Relaxed surfaces of TiPdCu2 (Pmmn)

Miller indices refer to the conventional cell with roughly a = 4.5 Å, b = 5.3 Å, c = 4.7 Å. A slab's termination, or an adsorbate's site, needn't be the most stable one. Unless it was free, the lattice is the bulk crystal's, which may come from another functional.

A (100) slab (8 Cu, 4 Pd and 4 Ti atoms), relaxed in r2SCAN:
16
Lattice="4.6575 0 0 0 5.2008 0 0 0 21.3389" pbc="T T F"
Cu 1.656 0.009 7.384
Pd 3.959 1.3 7.397
Cu 1.656 2.592 7.384
Ti 4.022 3.901 7.415
Ti 0.693 1.3 9.527
Cu 3.014 2.619 9.577
Pd 0.705 3.901 9.591
Cu 3.014 5.183 9.577
Pd 3.953 1.3 11.748
Cu 1.643 0.018 11.762
Cu 1.643 2.582 11.762
Ti 3.965 3.901 11.812
Ti 0.636 1.3 13.924
Pd 0.698 3.901 13.942
Cu 3.001 2.609 13.955
Cu 3.001 5.192 13.955

A (100) slab with H added as an adsorbate (16 Cu, 1 H, 8 Pd and 8 Ti atoms), relaxed in r2SCAN with the first 16 atoms held:
33
Lattice="4.6575 5.2008 0 -4.6575 5.2008 0 0 0 21.3389" pbc="T T F"
Pd -0.698 1.3 6.147
Cu 1.656 2.592 6.134
Cu -3.001 5.21 6.134
Cu 1.656 5.21 6.134
Pd -0.698 6.501 6.147
Cu 1.656 7.793 6.134
Ti -0.636 3.901 6.165
Ti -0.636 9.101 6.165
Ti 0.693 1.3 8.277
Cu -1.643 2.619 8.327
Pd 0.705 3.901 8.341
Cu -1.643 5.183 8.327
Cu 3.014 5.183 8.327
Ti 0.693 6.501 8.277
Cu -1.643 7.819 8.327
Pd 0.705 9.101 8.341
Pd -0.704 1.3 10.501
Cu 1.638 2.578 10.522
Ti -0.709 3.912 10.55
Cu -3.019 5.223 10.522
Cu 1.645 5.22 10.506
Pd -0.697 6.501 10.512
Cu 1.645 7.782 10.506
Ti -0.709 9.09 10.55
Ti 0.623 1.3 12.699
Cu -1.657 2.613 12.702
Pd 0.669 3.921 12.67
Cu -1.668 5.19 12.711
Cu 3.001 5.189 12.702
Ti 0.698 6.501 12.669
Cu -1.668 7.812 12.711
Pd 0.669 9.081 12.67
H -2.308 6.501 13.663

A (100) slab with H added as an adsorbate (16 Cu, 1 H, 8 Pd and 8 Ti atoms), relaxed in r2SCAN with the first 16 atoms held:
33
Lattice="4.6575 5.2008 0 -4.6575 5.2008 0 0 0 21.3389" pbc="T T F"
Pd -0.698 1.3 6.147
Cu 1.656 2.592 6.134
Cu -3.001 5.21 6.134
Cu 1.656 5.21 6.134
Pd -0.698 6.501 6.147
Cu 1.656 7.793 6.134
Ti -0.636 3.901 6.165
Ti -0.636 9.101 6.165
Ti 0.693 1.3 8.277
Cu -1.643 2.619 8.327
Pd 0.705 3.901 8.341
Cu -1.643 5.183 8.327
Cu 3.014 5.183 8.327
Ti 0.693 6.501 8.277
Cu -1.643 7.819 8.327
Pd 0.705 9.101 8.341
Pd -0.698 1.3 10.5
Cu 1.635 2.576 10.512
Ti -0.709 3.904 10.546
Cu -3.022 5.225 10.512
Cu 1.647 5.224 10.522
Pd -0.707 6.501 10.504
Cu 1.647 7.778 10.522
Ti -0.709 9.098 10.546
Ti 0.597 1.3 12.723
Cu -1.656 2.631 12.71
Pd 0.691 3.913 12.664
Cu -1.676 5.201 12.705
Cu 3.002 5.171 12.71
Ti 0.596 6.501 12.683
Cu -1.676 7.801 12.705
Pd 0.691 9.089 12.664
H 3.397 6.501 13.702

A (100) slab with N added as an adsorbate (16 Cu, 1 N, 8 Pd and 8 Ti atoms), relaxed in r2SCAN with the first 16 atoms held:
33
Lattice="4.6575 5.2008 0 -4.6575 5.2008 0 0 0 21.3389" pbc="T T F"
Pd -0.698 1.3 6.147
Cu 1.656 2.592 6.134
Cu -3.001 5.21 6.134
Cu 1.656 5.21 6.134
Pd -0.698 6.501 6.147
Cu 1.656 7.793 6.134
Ti -0.636 3.901 6.165
Ti -0.636 9.101 6.165
Ti 0.693 1.3 8.277
Cu -1.643 2.619 8.327
Pd 0.705 3.901 8.341
Cu -1.643 5.183 8.327
Cu 3.014 5.183 8.327
Ti 0.693 6.501 8.277
Cu -1.643 7.819 8.327
Pd 0.705 9.101 8.341
Pd -0.664 1.3 10.515
Cu 1.648 2.608 10.492
Ti -0.704 3.873 10.51
Cu -3.009 5.193 10.492
Cu 1.621 5.249 10.535
Pd -0.737 6.501 10.503
Cu 1.621 7.753 10.535
Ti -0.704 9.129 10.51
Pd 0.649 3.903 12.631
Pd 0.649 9.099 12.631
Cu -1.673 2.472 12.651
Cu -1.685 4.755 12.735
Cu 2.985 5.329 12.651
Cu -1.685 8.247 12.735
Ti 1.098 1.3 12.775
Ti 0.137 6.501 12.88
N -1.753 6.501 13.458

A (100) slab (16 Cu, 8 Pd and 8 Ti atoms), relaxed in r2SCAN with the first 16 atoms held:
32
Lattice="4.6575 5.2008 0 -4.6575 5.2008 0 0 0 21.3389" pbc="T T F"
Pd -0.698 1.3 6.147
Cu 1.656 2.592 6.134
Cu -3.001 5.21 6.134
Cu 1.656 5.21 6.134
Pd -0.698 6.501 6.147
Cu 1.656 7.793 6.134
Ti -0.636 3.901 6.165
Ti -0.636 9.101 6.165
Ti 0.693 1.3 8.277
Cu -1.643 2.619 8.327
Pd 0.705 3.901 8.341
Cu -1.643 5.183 8.327
Cu 3.014 5.183 8.327
Ti 0.693 6.501 8.277
Cu -1.643 7.819 8.327
Pd 0.705 9.101 8.341
Pd -0.699 1.3 10.499
Cu 1.648 2.582 10.512
Cu -3.01 5.219 10.512
Cu 1.647 5.219 10.512
Pd -0.698 6.501 10.5
Cu 1.647 7.783 10.512
Ti -0.69 3.901 10.558
Ti -0.69 9.102 10.558
Ti 0.643 1.3 12.678
Cu -1.65 2.61 12.706
Pd 0.706 3.9 12.684
Cu -1.65 5.194 12.704
Cu 3.008 5.192 12.706
Ti 0.643 6.501 12.679
Cu -1.65 7.808 12.704
Pd 0.706 9.102 12.684
